Relaxed structures from a DFT study of the reaction HfCl4 → HfCl3* + Cl* (dissociative adsorption) on bare InAs(110)

They can include metastable forms and reference structures, such as a clean host or a free molecule. Learned potentials proposed many of the starting structures, and made any amorphous part.

A slab (30 As and 30 In atoms), relaxed in r2SCAN+rVV10 with the first 24 atoms held:
60
Lattice="12.9027 0 0 0 12.1648 0 0 0 25" pbc="T T F"
As 2.15 1.718 6.001
As 6.451 1.719 6
As 10.752 1.718 6.001
As 2.151 7.801 6
As 6.451 7.801 6
As 10.752 7.801 6
In 0 0.429 6.724
In 4.301 0.43 6.723
In 8.601 0.43 6.723
In 0 6.512 6.723
In 4.301 6.512 6.723
In 8.602 6.512 6.723
In 2.15 3.001 8.326
In 6.451 3 8.326
In 10.753 3.001 8.326
In 2.151 9.083 8.326
In 6.451 9.083 8.326
In 10.752 9.083 8.326
As 0 4.536 8.421
As 4.301 4.535 8.42
As 8.602 4.535 8.42
As 0 10.617 8.421
As 4.301 10.618 8.421
As 8.602 10.618 8.421
As 2.151 1.547 10.561
As 6.454 1.547 10.562
As 10.753 1.545 10.56
In 0 6.077 10.567
In 4.304 6.081 10.563
In 8.599 6.08 10.562
As 2.151 7.629 10.561
As 6.452 7.634 10.566
As 10.753 7.63 10.561
In 0.001 12.16 10.565
In 4.302 12.162 10.563
In 8.602 12.16 10.566
As 0 4.532 12.708
As 4.299 4.538 12.707
As 8.599 4.531 12.703
As 0.002 10.615 12.708
As 4.303 10.616 12.706
As 8.603 10.616 12.708
In 2.152 3 12.797
In 6.447 3 12.798
In 10.751 2.999 12.793
In 2.152 9.084 12.795
In 6.452 9.083 12.804
In 10.754 9.084 12.794
In 4.299 0.429 14.399
In 8.599 0.433 14.398
In 12.9 0.432 14.399
In 4.299 6.512 14.405
In 8.601 6.511 14.393
In 12.899 6.515 14.398
As 2.149 1.718 15.122
As 6.448 1.716 15.124
As 10.75 1.719 15.121
As 2.149 7.801 15.121
As 6.453 7.8 15.125
As 10.749 7.801 15.121

A slab (30 As, 4 Cl, 1 Hf and 30 In atoms), relaxed in r2SCAN+rVV10 with the first 24 atoms held:
65
Lattice="12.9027 0 0 0 12.1648 0 0 0 25" pbc="T T F"
As 2.15 1.718 6.001
As 6.451 1.719 6
As 10.752 1.718 6.001
As 2.151 7.801 6
As 6.451 7.801 6
As 10.752 7.801 6
In 0 0.429 6.724
In 4.301 0.43 6.723
In 8.601 0.43 6.723
In 0 6.512 6.723
In 4.301 6.512 6.723
In 8.602 6.512 6.723
In 2.15 3.001 8.326
In 6.451 3 8.326
In 10.753 3.001 8.326
In 2.151 9.083 8.326
In 6.451 9.083 8.326
In 10.752 9.083 8.326
As 0 4.536 8.421
As 4.301 4.535 8.42
As 8.602 4.535 8.42
As 0 10.617 8.421
As 4.301 10.618 8.421
As 8.602 10.618 8.421
In 4.298 6.102 10.544
In 8.602 6.103 10.543
As 2.144 1.54 10.565
As 6.449 1.526 10.552
As 10.754 1.541 10.565
In 12.901 6.078 10.572
As 2.146 7.638 10.564
As 6.45 7.65 10.575
As 10.753 7.639 10.565
In 8.609 12.149 10.573
In 12.899 12.148 10.568
In 4.29 12.15 10.572
In 6.445 3.08 12.699
As 12.898 4.538 12.721
As 4.277 4.561 12.663
As 8.615 4.56 12.662
As 4.31 10.611 12.727
As 8.584 10.613 12.73
As 12.899 10.564 12.684
In 2.148 3.006 12.79
In 10.746 3.007 12.791
In 2.165 9.051 12.829
In 10.73 9.053 12.831
In 6.448 9.04 12.863
In 4.201 0.418 14.418
In 8.689 0.421 14.42
In 12.897 0.371 14.358
In 12.897 6.51 14.437
In 4.303 6.412 14.512
In 8.589 6.411 14.51
As 6.444 1.682 14.979
As 2.086 1.721 15.129
As 10.807 1.723 15.131
As 2.157 7.776 15.148
As 10.734 7.774 15.148
As 6.447 7.759 15.167
Cl 4.323 4.223 16.407
Cl 8.567 4.215 16.407
Hf 6.444 3.509 17.237
Cl 6.44 1.625 18.572
Cl 6.446 5.134 18.909

A slab (30 As, 4 Cl, 1 Hf and 30 In atoms), relaxed in r2SCAN+rVV10 with the first 24 atoms held:
65
Lattice="12.9027 0 0 0 12.1648 0 0 0 25" pbc="T T F"
As 2.15 1.718 6.001
As 6.451 1.719 6
As 10.752 1.718 6.001
As 2.151 7.801 6
As 6.451 7.801 6
As 10.752 7.801 6
In 0 0.429 6.724
In 4.301 0.43 6.723
In 8.601 0.43 6.723
In 0 6.512 6.723
In 4.301 6.512 6.723
In 8.602 6.512 6.723
In 2.15 3.001 8.326
In 6.451 3 8.326
In 10.753 3.001 8.326
In 2.151 9.083 8.326
In 6.451 9.083 8.326
In 10.752 9.083 8.326
As 0 4.536 8.421
As 4.301 4.535 8.42
As 8.602 4.535 8.42
As 0 10.617 8.421
As 4.301 10.618 8.421
As 8.602 10.618 8.421
In 4.304 6.128 10.53
As 2.145 1.537 10.555
As 6.458 1.537 10.557
As 10.752 1.535 10.566
In 8.625 6.072 10.569
In 12.879 6.071 10.573
As 2.12 7.623 10.551
As 6.484 7.627 10.553
As 10.752 7.658 10.581
In 8.605 12.143 10.584
In 12.9 12.146 10.582
In 4.302 12.163 10.552
As 4.304 10.462 12.576
In 2.19 3.073 12.72
In 6.41 3.061 12.732
As 8.605 4.529 12.717
As 12.895 4.535 12.721
As 4.304 4.61 12.65
In 10.752 2.989 12.792
In 2.123 9 12.829
In 6.48 8.995 12.836
In 10.753 9.105 12.837
As 0.022 10.628 12.751
As 8.58 10.629 12.755
In 4.307 0.156 14.321
In 8.598 6.494 14.436
In 12.901 6.501 14.441
In 8.605 0.421 14.491
In 12.89 0.419 14.486
In 4.292 6.38 14.571
As 2.259 1.676 14.949
As 6.34 1.68 14.975
As 10.748 7.791 15.142
As 10.749 1.759 15.167
As 2.148 7.776 15.166
As 6.449 7.764 15.168
Cl 4.275 4.394 16.537
Cl 4.269 11.714 16.973
Hf 4.246 2.03 17.158
Cl 2.468 2.142 18.634
Cl 6.006 2.136 18.661

A slab (30 As, 4 Cl, 1 Hf and 30 In atoms), relaxed in r2SCAN+rVV10 with the first 24 atoms held:
65
Lattice="12.9027 0 0 0 12.1648 0 0 0 25" pbc="T T F"
As 2.15 1.718 6.001
As 6.451 1.719 6
As 10.752 1.718 6.001
As 2.151 7.801 6
As 6.451 7.801 6
As 10.752 7.801 6
In 0 0.429 6.724
In 4.301 0.43 6.723
In 8.601 0.43 6.723
In 0 6.512 6.723
In 4.301 6.512 6.723
In 8.602 6.512 6.723
In 2.15 3.001 8.326
In 6.451 3 8.326
In 10.753 3.001 8.326
In 2.151 9.083 8.326
In 6.451 9.083 8.326
In 10.752 9.083 8.326
As 0 4.536 8.421
As 4.301 4.535 8.42
As 8.602 4.535 8.42
As 0 10.617 8.421
As 4.301 10.618 8.421
As 8.602 10.618 8.421
In 8.604 6.125 10.53
As 2.153 1.539 10.568
As 6.449 1.539 10.557
As 10.759 1.541 10.56
In 0.025 6.073 10.57
In 4.28 6.073 10.569
As 6.424 7.624 10.553
As 10.785 7.625 10.552
As 2.153 7.656 10.581
In 0.004 12.15 10.58
In 4.301 12.149 10.579
In 8.605 12.163 10.552
As 8.606 10.466 12.578
In 6.491 3.069 12.729
In 10.72 3.071 12.734
As 0.012 4.537 12.722
As 4.297 4.537 12.721
As 8.605 4.608 12.653
As 4.324 10.632 12.749
As 12.887 10.632 12.749
In 2.154 2.991 12.798
In 6.425 9.003 12.831
In 10.786 9.003 12.832
In 2.154 9.104 12.836
In 8.607 0.159 14.325
In 0.001 6.504 14.443
In 4.308 6.503 14.442
In 0.014 0.419 14.49
In 4.297 0.418 14.489
In 8.605 6.382 14.569
As 6.563 1.679 14.963
As 10.65 1.679 14.97
As 2.155 7.797 15.144
As 2.156 1.758 15.172
As 6.458 7.776 15.166
As 10.752 7.775 15.167
Cl 8.599 4.394 16.542
Cl 8.602 11.719 16.973
Hf 8.598 2.034 17.163
Cl 6.823 2.143 18.646
Cl 10.364 2.147 18.657

A slab (30 As, 4 Cl, 1 Hf and 30 In atoms), relaxed in r2SCAN+rVV10 with the first 24 atoms held:
65
Lattice="12.9027 0 0 0 12.1648 0 0 0 25" pbc="T T F"
As 2.15 1.718 6.001
As 6.451 1.719 6
As 10.752 1.718 6.001
As 2.15 7.801 6
As 6.451 7.801 6
As 10.752 7.801 6
In 0 0.429 6.724
In 4.301 0.43 6.723
In 8.601 0.43 6.723
In 0 6.512 6.722
In 4.301 6.512 6.723
In 8.602 6.512 6.723
In 2.15 3.001 8.326
In 6.451 3 8.326
In 10.753 3.001 8.326
In 2.151 9.083 8.326
In 6.451 9.083 8.326
In 10.752 9.083 8.326
As 0 4.536 8.421
As 4.301 4.535 8.42
As 8.602 4.535 8.42
As 0 10.617 8.421
As 4.301 10.618 8.421
As 8.602 10.618 8.421
In 4.303 6.101 10.545
In 8.602 6.101 10.544
As 2.146 1.541 10.563
As 6.454 1.528 10.551
As 10.758 1.54 10.562
In 0.001 6.075 10.574
As 2.149 7.637 10.562
As 10.756 7.638 10.562
As 6.452 7.652 10.575
In 0.001 12.145 10.569
In 8.611 12.149 10.574
In 4.294 12.151 10.572
In 6.448 3.08 12.699
As 0.001 4.538 12.723
As 4.282 4.564 12.667
As 8.619 4.558 12.663
As 0.001 10.564 12.686
As 4.315 10.612 12.726
As 8.589 10.61 12.727
In 2.154 3.005 12.788
In 10.751 3.004 12.785
In 2.169 9.051 12.824
In 10.736 9.051 12.824
In 6.451 9.04 12.862
In -0.001 0.375 14.357
In 4.206 0.416 14.416
In 8.695 0.419 14.414
In 12.898 6.513 14.434
In 4.304 6.416 14.511
In 8.592 6.41 14.508
As 6.45 1.678 14.973
As 2.092 1.724 15.128
As 10.809 1.725 15.127
As 2.159 7.78 15.147
As 10.736 7.778 15.145
As 6.452 7.762 15.164
Cl 4.346 4.218 16.422
Cl 8.561 4.219 16.419
Hf 6.454 3.474 17.254
Cl 6.458 1.554 18.543
Cl 6.46 5.054 18.969

A slab (30 As, 4 Cl, 1 Hf and 30 In atoms), relaxed in r2SCAN+rVV10 with the first 24 atoms held:
65
Lattice="12.9027 0 0 0 12.1648 0 0 0 25" pbc="T T F"
As 2.15 1.718 6.001
As 6.451 1.719 6
As 10.752 1.718 6.001
As 2.151 7.801 6
As 6.451 7.801 6
As 10.752 7.801 6
In 0 0.429 6.724
In 4.301 0.43 6.723
In 8.601 0.43 6.723
In 0 6.512 6.723
In 4.301 6.512 6.723
In 8.602 6.512 6.723
In 2.15 3.001 8.326
In 6.451 3 8.326
In 10.753 3.001 8.326
In 2.151 9.083 8.326
In 6.451 9.083 8.326
In 10.752 9.083 8.326
As 0 4.536 8.421
As 4.301 4.535 8.42
As 8.602 4.535 8.42
As 0 10.617 8.421
As 4.301 10.618 8.421
As 8.602 10.618 8.421
As 6.446 1.514 10.533
As 2.142 1.546 10.562
As 10.763 1.54 10.567
In 0.001 6.063 10.574
In 4.295 6.095 10.557
In 8.606 6.101 10.55
As 2.138 7.63 10.561
As 6.45 7.645 10.577
As 10.765 7.632 10.56
In 0.006 12.141 10.579
In 4.273 12.152 10.575
In 8.618 12.158 10.563
In 6.44 3.113 12.627
As 0.029 4.516 12.715
As 4.269 4.57 12.709
As 8.629 4.554 12.681
As 0.01 10.601 12.728
As 4.282 10.63 12.698
As 8.593 10.57 12.682
In 2.176 2.952 12.82
In 10.769 3.012 12.784
In 2.171 9.052 12.816
In 6.397 9.067 12.848
In 10.767 9.052 12.815
In 8.809 0.337 14.375
In 0.036 0.412 14.425
In 0.012 6.495 14.415
In 4.311 6.49 14.498
In 8.585 6.475 14.454
In 4.063 0.034 14.784
As 6.429 1.469 14.75
As 10.805 1.747 15.15
As 10.754 7.77 15.131
As 2.132 1.748 15.166
As 2.144 7.794 15.154
As 6.462 7.808 15.161
Cl 4.599 4.359 16.739
Cl 8.422 4.4 16.687
Cl 4.456 10.842 16.709
Hf 6.524 3.042 16.777
Cl 6.594 1.713 18.634

A slab (30 As, 4 Cl, 1 Hf and 30 In atoms), relaxed in r2SCAN+rVV10 with the first 24 atoms held:
65
Lattice="12.9027 0 0 0 12.1648 0 0 0 25" pbc="T T F"
As 2.15 1.718 6.001
As 6.451 1.719 6
As 10.752 1.718 6.001
As 2.15 7.801 6
As 6.451 7.801 6
As 10.752 7.801 6
In 0 0.429 6.724
In 4.301 0.43 6.723
In 8.601 0.43 6.723
In 0 6.512 6.722
In 4.301 6.512 6.723
In 8.602 6.512 6.723
In 2.15 3.001 8.326
In 6.451 3 8.326
In 10.753 3.001 8.326
In 2.151 9.083 8.326
In 6.451 9.083 8.326
In 10.752 9.083 8.326
As 0 4.536 8.421
As 4.301 4.535 8.42
As 8.602 4.535 8.42
As 0 10.617 8.421
As 4.301 10.618 8.421
As 8.602 10.618 8.421
As 6.446 1.514 10.532
As 2.142 1.547 10.562
As 10.763 1.539 10.566
In 0.002 6.063 10.574
In 4.295 6.095 10.558
In 8.606 6.101 10.55
As 2.138 7.629 10.561
As 6.45 7.645 10.577
As 10.765 7.631 10.56
In 0.007 12.141 10.579
In 4.273 12.153 10.575
In 8.618 12.158 10.563
In 6.44 3.114 12.626
As 0.029 4.516 12.715
As 4.268 4.57 12.709
As 8.629 4.554 12.681
As 0.01 10.601 12.727
As 4.282 10.63 12.698
As 8.593 10.57 12.682
In 2.175 2.951 12.82
In 10.769 3.011 12.784
In 2.171 9.052 12.816
In 6.397 9.067 12.849
In 10.767 9.051 12.815
In 8.809 0.337 14.374
In 0.036 0.411 14.425
In 0.012 6.495 14.415
In 4.312 6.489 14.498
In 8.585 6.474 14.453
As 6.429 1.468 14.748
In 4.063 0.034 14.783
As 10.805 1.747 15.15
As 10.754 7.77 15.131
As 2.131 1.748 15.166
As 2.144 7.794 15.154
As 6.463 7.807 15.162
Cl 4.598 4.354 16.736
Cl 8.422 4.397 16.686
Cl 4.456 10.84 16.708
Hf 6.524 3.039 16.777
Cl 6.594 1.712 18.636
